Relaxed crystal structures

CsNbWO6 (Ima2), relaxed in r2SCAN:
{"group": "Ima2", "cell": {"a": 7.351, "b": 10.38, "c": 7.451}, "sites": [["Cs", "4b", 0.25, 0.1298, 0.89], ["Nb", "4a", 0, 0, 0.3791], ["W", "4b", 0.25, 0.7485, 0.6428], ["O", "4b", 0.25, 0.0622, 0.3544], ["O", "4b", 0.25, 0.6875, 0.3666], ["O", "8c", 0.0673, 0.6297, 0.6752], ["O", "8c", 0.0696, 0.6277, 0.0501]]}

TlSbTeO6 (Imma), no spin, relaxed in r2SCAN:
{"group": "Imma", "cell": {"a": 7.169, "b": 7.205, "c": 10.18}, "sites": [["Tl", "4e", 0, 0.25, 0.6147], ["Sb", "4c", 0.25, 0.25, 0.25], ["Te", "4a", 0, 0, 0], ["O", "4e", 0, 0.25, 0.3261], ["O", "4e", 0, 0.25, 0.9311], ["O", "16j", 0.1936, 0.0486, 0.123]]}

CsNbSBr4 (C2), relaxed in r2SCAN:
{"group": "C2", "cell": {"a": 12.24, "b": 5.62, "c": 7.555, "beta": 110.98}, "sites": [["Cs", "2a", 0, 0, 0], ["Nb", "2b", 0, 0.4099, 0.5], ["S", "2b", 0, 0.0285, 0.5], ["Br", "4c", 0.1464, 0.5087, 0.3453], ["Br", "4c", 0.1587, 0.5097, 0.8179]]}
